Relaxed structures from a DFT study of these cases:
- the reaction Mo(CO)6 → Mo(CO)5* + CO* at a full inhibitor layer of benzenethiol (bound by PhSH → C6H5* + S* + ½ H2; 2.0 per nm²) on bare Mo(110)
- the reaction [S]* + Mo(CO)6 → [S]Mo(CO)5* + CO at a full inhibitor layer of benzenethiol (bound by PhSH → C6H5* + S* + ½ H2; 2.0 per nm²) on bare Mo(110)
- Mo(CO)6 adsorbed on a full inhibitor layer of benzenethiol (bound by PhSH → C6H5* + S* + ½ H2; 2.0 per nm²), less one molecule per cell, on bare Mo(110)
- Mo(CO)6 adsorbed on a full inhibitor layer of benzenethiol (bound by PhSH → C6H5* + S* + ½ H2; 2.0 per nm²) on bare Mo(110)

They can include metastable forms and reference structures, such as a clean host or a free molecule. Learned potentials proposed many of the starting structures, and made any amorphous part.

A slab (C24H15Mo89O6S3), relaxed in r2SCAN+rVV10 with the first 44 atoms held:
137
Lattice="12.9631 0 0 -6.1003 11.8623 0 0 0 27.5" pbc="T T F"
Mo 6.482 0 6
Mo 9.15 0.539 6
Mo 11.819 1.078 6
Mo 1.525 1.618 6
Mo 4.194 2.157 6
Mo 6.863 2.696 6
Mo 9.532 3.235 6
Mo -0.762 3.774 6
Mo 1.906 4.314 6
Mo 4.575 4.853 6
Mo 7.244 5.392 6
Mo -3.05 5.931 6
Mo -0.381 6.47 6
Mo 2.288 7.01 6
Mo 4.957 7.549 6
Mo 7.625 8.088 6
Mo -2.669 8.627 6
Mo 0 9.166 6
Mo 2.669 9.706 6
Mo 5.338 10.245 6
Mo -4.957 10.784 6
Mo -2.288 11.323 6
Mo 0 0 8.223
Mo 2.669 0.539 8.223
Mo 5.338 1.078 8.223
Mo 8.007 1.618 8.223
Mo 10.676 2.157 8.223
Mo 0.381 2.696 8.223
Mo 3.05 3.235 8.223
Mo 5.719 3.774 8.223
Mo 8.388 4.314 8.223
Mo -1.906 4.853 8.223
Mo 0.763 5.392 8.223
Mo 3.431 5.931 8.223
Mo 6.1 6.47 8.223
Mo 8.769 7.01 8.223
Mo -1.525 7.549 8.223
Mo 1.144 8.088 8.223
Mo 3.813 8.627 8.223
Mo 6.482 9.166 8.223
Mo -3.813 9.706 8.223
Mo -1.144 10.245 8.223
Mo 1.525 10.784 8.223
Mo 4.194 11.323 8.223
Mo 11.834 1.058 10.421
Mo 4.203 2.16 10.443
Mo 9.501 3.259 10.431
Mo 1.903 4.313 10.444
Mo 7.215 5.441 10.424
Mo 2.293 6.976 10.438
Mo -0.049 9.153 10.427
Mo 5.345 10.258 10.414
Mo -4.933 10.775 10.393
Mo 6.513 -0.001 10.452
Mo 9.16 0.554 10.53
Mo 1.525 1.631 10.457
Mo 6.852 2.697 10.457
Mo -0.745 3.783 10.522
Mo 4.566 4.833 10.454
Mo -3.031 5.933 10.481
Mo -0.385 6.479 10.487
Mo 4.945 7.553 10.453
Mo 7.625 8.101 10.47
Mo -2.707 8.604 10.452
Mo 2.7 9.709 10.481
Mo -2.279 11.307 10.453
Mo -6.075 11.846 12.501
Mo 5.316 1.071 12.617
Mo 10.72 2.181 12.61
Mo 3.036 3.168 12.634
Mo 8.341 4.282 12.563
Mo 3.467 5.948 12.572
Mo 6.037 6.469 12.615
Mo 1.199 8.115 12.607
Mo 3.808 8.691 12.6
Mo 6.462 9.129 12.598
Mo -1.133 10.243 12.565
Mo 1.454 10.743 12.595
Mo 2.679 0.466 12.734
Mo 0.402 2.658 12.669
Mo 5.782 3.812 12.664
Mo -1.903 4.79 12.681
Mo -1.559 7.608 12.716
Mo -3.855 9.78 12.701
Mo 8.078 1.602 12.75
Mo 0.77 5.357 12.807
Mo 8.813 6.92 12.771
Mo 4.24 11.315 12.767
C 7.131 7.804 14.149
C 4.87 2.748 14.289
C -0.14 7.286 14.264
S 12.025 1.096 14.36
S 9.599 3.39 14.369
C 7.698 9.166 14.528
S 2.518 11.754 14.455
C 2.27 6.116 14.628
C 2.24 7.598 14.673
C 0.934 8.173 14.743
C 5.334 1.433 14.763
C 3.521 3.103 14.764
C -0.147 5.917 14.812
C 7.67 6.642 14.812
C -3.192 7.882 14.761
C -3.854 9.185 14.834
C 4.371 0.393 14.898
C 2.962 0.693 14.937
C 2.561 2.07 14.927
H 3.251 5.692 14.879
C 1.122 5.347 15.06
H 7.082 5.774 15.106
C 9.049 6.682 15.073
H -2.146 7.878 15.067
H 3.09 8.109 15.128
H 7.081 9.856 15.104
H 6.331 1.299 15.167
H -1.055 5.477 15.227
H 0.735 9.121 15.228
H 1.581 2.294 15.339
H 3.367 4.036 15.284
H -1.409 11.279 15.264
H -3.827 11.837 15.366
H 9.554 5.83 15.51
H 1.24 4.402 15.575
H -3.485 9.893 15.572
O 4.737 9.462 16.111
C 4.808 10.203 16.979
O 9.322 1.908 17.357
O 0.8 0.829 17.51
C 9.953 1.057 17.772
C -0.17 0.371 17.902
Mo 4.963 11.4 18.629
C 3.215 10.572 19.317
C 6.044 9.898 19.506
O 2.235 10.108 19.676
O 6.645 9.051 19.983
C 11.242 0.637 20.359
O 11.345 1.226 21.331

A slab (C24H15Mo89O6S3), relaxed in r2SCAN+rVV10 with the first 44 atoms held:
137
Lattice="12.9631 0 0 -6.1003 11.8623 0 0 0 27.5" pbc="T T F"
Mo 6.482 0 6
Mo 9.15 0.539 6
Mo 11.819 1.078 6
Mo 1.525 1.618 6
Mo 4.194 2.157 6
Mo 6.863 2.696 6
Mo 9.532 3.235 6
Mo -0.762 3.774 6
Mo 1.906 4.314 6
Mo 4.575 4.853 6
Mo 7.244 5.392 6
Mo -3.05 5.931 6
Mo -0.381 6.47 6
Mo 2.288 7.01 6
Mo 4.957 7.549 6
Mo 7.625 8.088 6
Mo -2.669 8.627 6
Mo 0 9.166 6
Mo 2.669 9.706 6
Mo 5.338 10.245 6
Mo -4.957 10.784 6
Mo -2.288 11.323 6
Mo 0 0 8.223
Mo 2.669 0.539 8.223
Mo 5.338 1.078 8.223
Mo 8.007 1.618 8.223
Mo 10.676 2.157 8.223
Mo 0.381 2.696 8.223
Mo 3.05 3.235 8.223
Mo 5.719 3.774 8.223
Mo 8.388 4.314 8.223
Mo -1.906 4.853 8.223
Mo 0.763 5.392 8.223
Mo 3.431 5.931 8.223
Mo 6.1 6.47 8.223
Mo 8.769 7.01 8.223
Mo -1.525 7.549 8.223
Mo 1.144 8.088 8.223
Mo 3.813 8.627 8.223
Mo 6.482 9.166 8.223
Mo -3.813 9.706 8.223
Mo -1.144 10.245 8.223
Mo 1.525 10.784 8.223
Mo 4.194 11.323 8.223
Mo 11.838 1.055 10.425
Mo 4.201 2.158 10.444
Mo 9.507 3.262 10.428
Mo 1.901 4.312 10.442
Mo 7.21 5.433 10.408
Mo 2.292 6.984 10.447
Mo -2.692 8.603 10.418
Mo -0.045 9.157 10.427
Mo 5.351 10.263 10.42
Mo -4.929 10.759 10.418
Mo 6.515 0.008 10.452
Mo 9.162 0.559 10.531
Mo 1.52 1.625 10.461
Mo 6.854 2.706 10.462
Mo -0.747 3.781 10.518
Mo 4.557 4.834 10.454
Mo -3.03 5.922 10.458
Mo -0.383 6.482 10.485
Mo 4.952 7.574 10.467
Mo 7.616 8.079 10.451
Mo 2.698 9.719 10.487
Mo -2.286 11.301 10.462
Mo -1.158 10.22 12.546
Mo -6.075 11.832 12.53
Mo 5.314 1.072 12.622
Mo 10.716 2.204 12.617
Mo 3.033 3.177 12.627
Mo 8.344 4.323 12.561
Mo 3.45 5.948 12.582
Mo 8.74 7.015 12.631
Mo 1.185 8.132 12.631
Mo 3.809 8.696 12.598
Mo 6.494 9.169 12.643
Mo 1.45 10.745 12.592
Mo 2.675 0.472 12.721
Mo 8.075 1.639 12.74
Mo 0.39 2.668 12.67
Mo 5.784 3.824 12.679
Mo -1.915 4.827 12.695
Mo 6.009 6.401 12.67
Mo -1.564 7.573 12.653
Mo -3.813 9.699 12.717
Mo 0.759 5.356 12.783
Mo 4.226 11.339 12.763
C 4.858 2.766 14.291
C -0.266 7.351 14.307
C 6.949 7.382 14.306
S 12.03 1.131 14.361
S 9.61 3.457 14.379
S 2.497 11.79 14.437
C 2.184 6.188 14.631
C 2.124 7.664 14.732
C 5.31 1.451 14.773
C 3.514 3.14 14.761
C -0.231 5.949 14.771
C 8.267 6.947 14.799
C 0.814 8.222 14.782
C 6.544 8.71 14.802
C 4.342 0.425 14.926
C 2.935 0.731 14.927
C 2.542 2.115 14.908
H 3.174 5.778 14.88
C 1.045 5.39 15.028
C -3.697 7.917 14.999
C -4.024 9.317 14.975
C 7.553 9.684 14.998
H 8.414 5.933 15.15
H 6.308 1.31 15.173
H -1.132 5.474 15.169
H 2.969 8.183 15.192
H 5.554 8.881 15.208
H 0.621 9.2 15.208
H 1.559 2.348 15.311
H 3.365 4.081 15.27
H -1.445 11.316 15.307
H 2.242 0.026 15.365
H -2.723 7.631 15.384
H -3.299 9.997 15.407
H 7.279 10.665 15.374
H 1.169 4.439 15.528
O 4.582 10.602 16.729
O -0.806 3.368 16.892
C 5.022 11.389 17.43
C -0.908 2.426 17.529
O -4.24 11.671 17.949
C 0.827 0.187 18.259
Mo 11.923 0.823 18.813
C 10.018 1.429 19.308
O 8.959 1.757 19.575
C 5.713 11.174 20.197
C -0.235 2.017 20.274
O 5.66 10.341 20.975
O 0.213 2.673 21.094

A slab (C24H15Mo89O6S3), relaxed in r2SCAN+rVV10 with the first 44 atoms held:
137
Lattice="12.9631 0 0 -6.1003 11.8623 0 0 0 27.5" pbc="T T F"
Mo 6.482 0 6
Mo 9.15 0.539 6
Mo 11.819 1.078 6
Mo 1.525 1.618 6
Mo 4.194 2.157 6
Mo 6.863 2.696 6
Mo 9.532 3.235 6
Mo -0.762 3.774 6
Mo 1.906 4.314 6
Mo 4.575 4.853 6
Mo 7.244 5.392 6
Mo -3.05 5.931 6
Mo -0.381 6.47 6
Mo 2.288 7.01 6
Mo 4.957 7.549 6
Mo 7.625 8.088 6
Mo -2.669 8.627 6
Mo 0 9.166 6
Mo 2.669 9.706 6
Mo 5.338 10.245 6
Mo -4.957 10.784 6
Mo -2.288 11.323 6
Mo 0 0 8.223
Mo 2.669 0.539 8.223
Mo 5.338 1.078 8.223
Mo 8.007 1.618 8.223
Mo 10.676 2.157 8.223
Mo 0.381 2.696 8.223
Mo 3.05 3.235 8.223
Mo 5.719 3.774 8.223
Mo 8.388 4.314 8.223
Mo -1.906 4.853 8.223
Mo 0.763 5.392 8.223
Mo 3.431 5.931 8.223
Mo 6.1 6.47 8.223
Mo 8.769 7.01 8.223
Mo -1.525 7.549 8.223
Mo 1.144 8.088 8.223
Mo 3.813 8.627 8.223
Mo 6.482 9.166 8.223
Mo -3.813 9.706 8.223
Mo -1.144 10.245 8.223
Mo 1.525 10.784 8.223
Mo 4.194 11.323 8.223
Mo 6.51 0 10.45
Mo 11.831 1.056 10.423
Mo 4.202 2.162 10.446
Mo 9.503 3.259 10.435
Mo 1.901 4.311 10.442
Mo 7.237 5.437 10.415
Mo 2.291 6.979 10.448
Mo 4.937 7.567 10.444
Mo -2.704 8.607 10.432
Mo -0.038 9.156 10.425
Mo 5.343 10.26 10.415
Mo -4.935 10.77 10.392
Mo 9.158 0.558 10.531
Mo 1.523 1.626 10.455
Mo 6.848 2.697 10.459
Mo -0.746 3.781 10.521
Mo 4.567 4.844 10.475
Mo -3.029 5.933 10.468
Mo -0.378 6.479 10.476
Mo 7.617 8.101 10.468
Mo 2.699 9.716 10.484
Mo -2.279 11.306 10.455
Mo -6.069 11.843 12.502
Mo 5.309 1.069 12.633
Mo 10.705 2.195 12.618
Mo 3.024 3.164 12.636
Mo 8.355 4.295 12.561
Mo 3.43 5.942 12.612
Mo 1.209 8.113 12.613
Mo 3.831 8.699 12.583
Mo 6.465 9.136 12.613
Mo -1.13 10.245 12.553
Mo 1.458 10.745 12.596
Mo 2.669 0.453 12.726
Mo 8.054 1.612 12.732
Mo 0.397 2.649 12.665
Mo 5.773 3.785 12.696
Mo -1.9 4.797 12.681
Mo 6.053 6.51 12.686
Mo -1.539 7.613 12.665
Mo -3.872 9.775 12.719
Mo 0.781 5.348 12.815
Mo 8.861 6.953 12.75
Mo 4.251 11.321 12.78
C 5.263 5.53 14.22
C -0.172 7.261 14.226
C 7.221 7.742 14.176
S 11.998 1.071 14.349
C 4.832 2.67 14.276
S 9.651 3.463 14.383
S 2.516 11.787 14.438
C 7.655 9.154 14.546
C 2.169 6.039 14.703
C 2.179 7.522 14.749
C 5.273 1.359 14.783
C 3.495 3.063 14.758
C -0.252 5.893 14.761
C 7.906 6.653 14.84
C -3.107 8.103 14.784
C 0.896 8.127 14.758
C 4.283 0.348 14.923
C 2.884 0.678 14.938
C 2.512 2.062 14.921
C -3.908 9.311 14.864
C 0.984 5.299 15.078
H -1.187 5.465 15.124
H 3.082 5.595 15.068
C 9.274 6.83 15.065
H -2.066 8.208 15.076
H 6.972 9.789 15.114
H 6.261 1.21 15.204
H 7.43 5.736 15.156
H 3.03 8.011 15.228
H 1.538 2.311 15.335
H 3.368 3.996 15.281
H 0.69 9.068 15.254
H -1.522 11.229 15.295
O 5.103 5.395 15.412
H -3.932 11.847 15.356
H -3.101 6.038 15.509
H 1.06 4.366 15.623
H -3.606 10.053 15.594
O 5.954 8.589 17.38
C 5.679 7.479 17.451
Mo 5.179 5.5 17.619
C 7.166 4.994 17.674
C 4.684 3.516 17.803
O 8.272 4.729 17.799
C 3.211 6.016 17.821
O 4.406 2.416 17.956
O 2.125 6.309 18.047
C 5.28 5.64 19.576
O 5.341 5.727 20.722

A slab (C24H15Mo89O6S3), relaxed in r2SCAN+rVV10 with the first 44 atoms held:
137
Lattice="12.9631 0 0 -6.1003 11.8623 0 0 0 27.5" pbc="T T F"
Mo 6.482 0 6
Mo 9.15 0.539 6
Mo 11.819 1.078 6
Mo 1.525 1.618 6
Mo 4.194 2.157 6
Mo 6.863 2.696 6
Mo 9.532 3.235 6
Mo -0.762 3.774 6
Mo 1.906 4.314 6
Mo 4.575 4.853 6
Mo 7.244 5.392 6
Mo -3.05 5.931 6
Mo -0.381 6.47 6
Mo 2.288 7.01 6
Mo 4.957 7.549 6
Mo 7.625 8.088 6
Mo -2.669 8.627 6
Mo 0 9.166 6
Mo 2.669 9.706 6
Mo 5.338 10.245 6
Mo -4.957 10.784 6
Mo -2.288 11.323 6
Mo 0 0 8.223
Mo 2.669 0.539 8.223
Mo 5.338 1.078 8.223
Mo 8.007 1.618 8.223
Mo 10.676 2.157 8.223
Mo 0.381 2.696 8.223
Mo 3.05 3.235 8.223
Mo 5.719 3.774 8.223
Mo 8.388 4.314 8.223
Mo -1.906 4.853 8.223
Mo 0.763 5.392 8.223
Mo 3.431 5.931 8.223
Mo 6.1 6.47 8.223
Mo 8.769 7.01 8.223
Mo -1.525 7.549 8.223
Mo 1.144 8.088 8.223
Mo 3.813 8.627 8.223
Mo 6.482 9.166 8.223
Mo -3.813 9.706 8.223
Mo -1.144 10.245 8.223
Mo 1.525 10.784 8.223
Mo 4.194 11.323 8.223
Mo 11.837 1.055 10.427
Mo 4.202 2.157 10.445
Mo 9.504 3.259 10.428
Mo 1.898 4.308 10.433
Mo 7.228 5.438 10.399
Mo -3.032 5.923 10.444
Mo -2.691 8.605 10.413
Mo -0.035 9.158 10.424
Mo 5.351 10.266 10.417
Mo -4.93 10.76 10.417
Mo 6.516 0.007 10.453
Mo 9.163 0.56 10.531
Mo 1.519 1.621 10.457
Mo 6.848 2.699 10.461
Mo -0.752 3.78 10.512
Mo 4.558 4.847 10.476
Mo -0.381 6.48 10.479
Mo 2.287 6.982 10.464
Mo 4.951 7.589 10.467
Mo 7.611 8.079 10.455
Mo 2.699 9.721 10.489
Mo -2.28 11.303 10.461
Mo 8.36 4.33 12.54
Mo -1.149 10.225 12.547
Mo -6.076 11.835 12.537
Mo 5.323 1.065 12.634
Mo 10.711 2.207 12.617
Mo 3.03 3.169 12.625
Mo 3.399 5.937 12.605
Mo 8.749 7.034 12.639
Mo -1.568 7.585 12.624
Mo 1.186 8.135 12.635
Mo 3.832 8.7 12.584
Mo 1.465 10.739 12.597
Mo 2.668 0.463 12.716
Mo 8.076 1.639 12.744
Mo 0.386 2.668 12.667
Mo 5.78 3.78 12.685
Mo -1.923 4.833 12.686
Mo 6.512 9.177 12.662
Mo -3.798 9.718 12.708
Mo 0.753 5.329 12.786
Mo 5.999 6.391 12.774
Mo 4.235 11.333 12.764
C 4.84 2.702 14.275
C -0.311 7.376 14.285
C 7.056 7.488 14.26
S 12.036 1.156 14.363
S 9.615 3.471 14.372
C 5.323 5.612 14.425
S 2.514 11.788 14.439
C 3.495 3.088 14.74
C -0.37 5.962 14.702
C 2.059 6.089 14.711
C 5.298 1.404 14.793
C 8.331 6.999 14.805
C 2.058 7.566 14.802
C 0.787 8.188 14.804
C 6.615 8.778 14.818
C 2.923 0.688 14.93
C 2.523 2.068 14.887
C 4.328 0.386 14.955
C 0.862 5.344 15.034
C -3.632 7.958 15.018
C -3.954 9.359 14.981
C 7.628 9.739 15.024
H -1.311 5.527 15.059
H 2.974 5.637 15.072
H 6.295 1.269 15.196
H 8.436 5.988 15.181
H 0.628 9.171 15.229
H 1.547 2.305 15.302
H 3.353 4.013 15.275
H 2.916 8.047 15.273
H 5.637 8.907 15.271
H -1.458 11.281 15.346
H -2.668 7.672 15.422
H -3.219 10.031 15.402
H 7.36 10.712 15.422
H -3.873 11.858 15.383
H 0.915 4.398 15.561
O 5.066 5.428 15.574
O 7.634 2.801 17.088
C 6.858 3.62 17.281
Mo 5.414 5.003 17.739
C 6.788 6.526 17.828
C 4.091 3.453 17.855
O 3.38 2.567 18.016
O 7.558 7.361 17.973
C 3.91 6.31 18.206
O 3.058 7.024 18.482
C 5.763 4.706 19.644
O 5.976 4.534 20.763

A slab (C18H15Mo88S3), relaxed in r2SCAN+rVV10 with the first 44 atoms held:
124
Lattice="12.9631 0 0 -6.1003 11.8623 0 0 0 22.5" pbc="T T F"
Mo 6.482 0 6
Mo 9.15 0.539 6
Mo 11.819 1.078 6
Mo 1.525 1.618 6
Mo 4.194 2.157 6
Mo 6.863 2.696 6
Mo 9.532 3.235 6
Mo -0.762 3.774 6
Mo 1.906 4.314 6
Mo 4.575 4.853 6
Mo 7.244 5.392 6
Mo -3.05 5.931 6
Mo -0.381 6.47 6
Mo 2.288 7.01 6
Mo 4.957 7.549 6
Mo 7.625 8.088 6
Mo -2.669 8.627 6
Mo 0 9.166 6
Mo 2.669 9.706 6
Mo 5.338 10.245 6
Mo -4.957 10.784 6
Mo -2.288 11.323 6
Mo 0 0 8.223
Mo 2.669 0.539 8.223
Mo 5.338 1.078 8.223
Mo 8.007 1.618 8.223
Mo 10.676 2.157 8.223
Mo 0.381 2.696 8.223
Mo 3.05 3.235 8.223
Mo 5.719 3.774 8.223
Mo 8.388 4.314 8.223
Mo -1.906 4.853 8.223
Mo 0.763 5.392 8.223
Mo 3.431 5.931 8.223
Mo 6.1 6.47 8.223
Mo 8.769 7.01 8.223
Mo -1.525 7.549 8.223
Mo 1.144 8.088 8.223
Mo 3.813 8.627 8.223
Mo 6.482 9.166 8.223
Mo -3.813 9.706 8.223
Mo -1.144 10.245 8.223
Mo 1.525 10.784 8.223
Mo 4.194 11.323 8.223
Mo 11.839 1.057 10.429
Mo 4.2 2.158 10.444
Mo 9.506 3.26 10.428
Mo 1.902 4.312 10.439
Mo 7.211 5.433 10.408
Mo 2.291 6.983 10.447
Mo -2.693 8.604 10.418
Mo -0.044 9.156 10.426
Mo 5.352 10.262 10.419
Mo -4.932 10.762 10.424
Mo 6.514 0.008 10.451
Mo 9.162 0.558 10.529
Mo 1.521 1.623 10.462
Mo 6.855 2.705 10.463
Mo -0.749 3.781 10.515
Mo 4.558 4.834 10.454
Mo -3.031 5.921 10.457
Mo -0.384 6.482 10.483
Mo 4.952 7.573 10.468
Mo 7.617 8.08 10.451
Mo 2.696 9.717 10.483
Mo -2.285 11.301 10.462
Mo -1.157 10.22 12.547
Mo 6.874 11.838 12.545
Mo 5.316 1.07 12.619
Mo 10.719 2.194 12.622
Mo 3.04 3.175 12.628
Mo 8.345 4.322 12.56
Mo 3.449 5.945 12.582
Mo 8.738 7.015 12.632
Mo -1.567 7.573 12.65
Mo 1.181 8.13 12.633
Mo 3.804 8.691 12.595
Mo 6.496 9.174 12.644
Mo 1.453 10.744 12.592
Mo 2.68 0.471 12.727
Mo 8.082 1.634 12.746
Mo 0.398 2.677 12.665
Mo 5.789 3.823 12.677
Mo -1.917 4.824 12.688
Mo 6.006 6.403 12.67
Mo -3.815 9.701 12.717
Mo 4.219 11.32 12.747
Mo 0.76 5.352 12.779
C 4.872 2.762 14.289
C -0.275 7.348 14.307
C 6.938 7.393 14.306
S 12.106 1.23 14.375
S 9.611 3.456 14.377
S 2.521 11.771 14.441
C 2.171 6.177 14.627
C 2.114 7.653 14.736
C 5.323 1.445 14.768
C 3.53 3.135 14.764
C -0.244 5.943 14.763
C 8.254 6.95 14.799
C 0.806 8.214 14.786
C 6.542 8.724 14.802
C 4.353 0.418 14.914
C 2.946 0.729 14.935
C 2.561 2.114 14.928
H 3.16 5.766 14.88
C 1.03 5.379 15.023
C -3.703 7.913 14.999
C -4.023 9.316 14.971
C 7.557 9.693 14.994
H 6.319 1.303 15.174
H -1.149 5.471 15.155
H 8.395 5.936 15.151
H 2.96 8.166 15.199
H 5.554 8.902 15.213
H 0.616 9.193 15.21
H 1.581 2.35 15.335
H 3.38 4.083 15.26
H -1.433 11.307 15.292
H 2.253 0.027 15.381
H -2.732 7.623 15.386
H -3.29 9.992 15.395
H 7.288 10.673 15.374
H 1.151 4.428 15.527

A slab (C24H15Mo89O6S3), relaxed in r2SCAN+rVV10 with the first 44 atoms held:
137
Lattice="12.9631 0 0 -6.1003 11.8623 0 0 0 27.5" pbc="T T F"
Mo 6.482 0 6
Mo 9.15 0.539 6
Mo 11.819 1.078 6
Mo 1.525 1.618 6
Mo 4.194 2.157 6
Mo 6.863 2.696 6
Mo 9.532 3.235 6
Mo -0.762 3.774 6
Mo 1.906 4.314 6
Mo 4.575 4.853 6
Mo 7.244 5.392 6
Mo -3.05 5.931 6
Mo -0.381 6.47 6
Mo 2.288 7.01 6
Mo 4.957 7.549 6
Mo 7.625 8.088 6
Mo -2.669 8.627 6
Mo 0 9.166 6
Mo 2.669 9.706 6
Mo 5.338 10.245 6
Mo -4.957 10.784 6
Mo -2.288 11.323 6
Mo 0 0 8.223
Mo 2.669 0.539 8.223
Mo 5.338 1.078 8.223
Mo 8.007 1.618 8.223
Mo 10.676 2.157 8.223
Mo 0.381 2.696 8.223
Mo 3.05 3.235 8.223
Mo 5.719 3.774 8.223
Mo 8.388 4.314 8.223
Mo -1.906 4.853 8.223
Mo 0.763 5.392 8.223
Mo 3.431 5.931 8.223
Mo 6.1 6.47 8.223
Mo 8.769 7.01 8.223
Mo -1.525 7.549 8.223
Mo 1.144 8.088 8.223
Mo 3.813 8.627 8.223
Mo 6.482 9.166 8.223
Mo -3.813 9.706 8.223
Mo -1.144 10.245 8.223
Mo 1.525 10.784 8.223
Mo 4.194 11.323 8.223
Mo 4.201 2.157 10.441
Mo 6.851 2.705 10.444
Mo 9.505 3.255 10.431
Mo 1.91 4.317 10.435
Mo 4.57 4.836 10.449
Mo 7.225 5.445 10.417
Mo 2.298 6.972 10.433
Mo 4.955 7.545 10.447
Mo -0.049 9.146 10.424
Mo 5.349 10.256 10.426
Mo -4.953 10.794 10.43
Mo 0.404 11.855 10.439
Mo 9.141 0.581 10.484
Mo 11.828 1.062 10.465
Mo 1.523 1.616 10.464
Mo -0.751 3.783 10.514
Mo -3.029 5.935 10.476
Mo -0.384 6.474 10.48
Mo 7.626 8.106 10.471
Mo -2.711 8.608 10.456
Mo 2.693 9.701 10.471
Mo -2.28 11.305 10.454
Mo 12.928 0.026 12.613
Mo 5.328 1.07 12.609
Mo 3.064 3.177 12.634
Mo 5.8 3.807 12.643
Mo 8.349 4.289 12.563
Mo 3.475 5.941 12.579
Mo 6.046 6.468 12.609
Mo 1.196 8.091 12.602
Mo 3.782 8.636 12.607
Mo 6.501 9.118 12.616
Mo -1.135 10.247 12.572
Mo 1.435 10.722 12.583
Mo 2.681 0.475 12.728
Mo 8.104 1.575 12.701
Mo 10.773 2.161 12.679
Mo 0.444 2.717 12.668
Mo -1.892 4.78 12.652
Mo -1.559 7.61 12.721
Mo -3.838 9.785 12.692
Mo 0.782 5.367 12.808
Mo 8.826 6.902 12.767
Mo 4.201 11.199 12.792
C 7.183 7.774 14.139
C 4.921 2.743 14.276
C -0.13 7.277 14.255
S 9.412 3.222 14.366
C 4.805 10.147 14.382
S 2.426 11.809 14.419
S -0.658 1.498 14.474
C 7.781 9.12 14.534
C 2.267 6.1 14.638
C 2.246 7.584 14.684
C 0.941 8.165 14.738
C 5.392 1.437 14.764
C 3.576 3.095 14.758
C -0.147 5.911 14.81
C 7.679 6.6 14.808
C -3.146 7.774 14.755
C -3.77 9.096 14.813
C 4.444 0.391 14.913
C 3.034 0.681 14.937
C 2.632 2.053 14.926
H 3.243 5.67 14.897
C 1.116 5.337 15.068
H 7.066 5.747 15.097
C 9.058 6.597 15.071
H -2.106 7.742 15.08
H 6.394 1.317 15.157
H -1.059 5.483 15.226
H 3.085 8.087 15.168
H 0.742 9.105 15.239
H 7.197 9.777 15.172
H 1.652 2.277 15.325
H 3.42 4.017 15.3
H -1.325 11.286 15.291
H -3.752 11.818 15.36
H 9.533 5.735 15.519
H -3.382 9.797 15.549
O 4.972 9.772 15.488
H 1.225 4.389 15.577
Mo -0.799 1.609 17.128
C -1.752 3.415 17.148
C 10.383 0.567 17.228
O -2.215 4.458 17.28
C -5.842 11.729 17.266
O -5.208 10.786 17.422
O 9.433 0.004 17.519
C 0.909 2.624 17.527
O 1.831 3.19 17.917
C 11.997 1.597 19.085
O 11.896 1.588 20.23
